Relaxed structures: AlAs/GaAs0.3125Sb0.6875 on In0.25Ga0.75As(001)

Each layer is strained to the substrate's lattice, and an alloy is one quasirandom cell.

A superlattice of the two layers (Al24As33Ga24Sb15), relaxed in r2SCAN:
96
Lattice="8.1459 0 0 0 8.1459 0 0 0 35.1748" pbc="T T T"
Al 0.02 4.081 0.584
Al 0.004 8.14 0.623
Al 4.055 4.173 0.669
Al 4.072 8.054 0.714
As 6.132 4.092 2.015
As 2.015 4.093 2.05
As 2.015 8.129 2.067
As 6.134 8.128 2.059
Al 2.035 2.041 3.437
Al 6.113 2.046 3.424
Al 2.014 6.108 3.473
Al 6.136 6.101 3.459
As 4.077 2.04 4.83
As 8.144 2.041 4.838
As 4.078 6.106 4.837
As 8.144 6.107 4.882
Al 4.076 0.002 6.236
Al 4.075 4.072 6.24
Al 8.145 0.01 6.253
Al 0 4.064 6.257
As 2.042 0.003 7.645
As 6.107 0.004 7.646
As 2.042 4.07 7.644
As 6.107 4.07 7.645
Al 2.04 2.04 9.048
Al 6.108 2.038 9.045
Al 2.038 6.106 9.044
Al 6.109 6.108 9.041
As 4.076 2.042 10.442
As 8.144 2.042 10.444
As 4.076 6.104 10.443
As 8.144 6.104 10.443
Al 0 0 11.834
Al 4.074 0.003 11.829
Al 4.081 4.07 11.852
Al 8.139 4.072 11.856
As 2.041 0.004 13.222
As 6.106 0.003 13.226
As 2.04 4.069 13.242
As 6.107 4.069 13.277
Al 2.036 2.028 14.635
Al 2.049 6.117 14.618
Al 6.099 6.136 14.645
Al 6.109 2.009 14.661
As 0.012 2.006 16.043
As 4.058 2.006 16.048
As 0.015 6.141 15.994
As 4.06 6.136 16.046
Ga 0.003 4.1 17.357
Ga 4.071 4.069 17.402
Ga 0.068 8.117 17.482
Ga 3.995 8.145 17.517
Sb 2.015 4.085 18.972
Sb 6.131 4.096 18.98
As 2.013 8.117 18.99
Sb 6.123 8.127 19.049
Ga 1.953 1.945 20.446
Ga 2.029 6.182 20.532
Ga 6.218 2.068 20.576
Ga 6.109 6.081 20.66
As 0.052 2.044 22.004
Sb 4.045 2.042 22.001
As 0.035 6.103 22.009
As 4.032 6.095 22.011
Ga 0.011 0 23.382
Ga 0.089 4.078 23.462
Ga 3.969 4.157 23.535
Ga 4.071 8.049 23.462
As 2.015 4.092 25.009
Sb 6.117 4.088 25.04
Sb 2.022 8.137 25.021
Sb 6.131 8.13 25.014
Ga 2.034 2.141 26.505
Ga 2.023 6.014 26.523
Ga 6.104 2.014 26.625
Ga 6.12 6.132 26.65
Sb 0.037 2.031 28.186
Sb 4.028 2.034 28.188
Sb 0.042 6.112 28.182
Sb 4.029 6.112 28.192
Ga 3.944 0.002 29.842
Ga 4.079 4.07 29.786
Ga 8.137 4.088 29.757
Ga 0.119 8.126 29.816
Sb 6.122 8.131 31.315
Sb 2.018 4.084 31.353
Sb 6.126 4.094 31.373
As 2.014 8.123 31.372
Ga 1.947 1.947 32.832
Ga 6.216 2.021 32.912
Ga 2.03 6.184 32.915
Ga 6.109 6.134 32.991
As 0.028 2.015 34.375
Sb 4.06 2.018 34.357
As 0.016 6.132 34.371
As 4.053 6.136 34.373
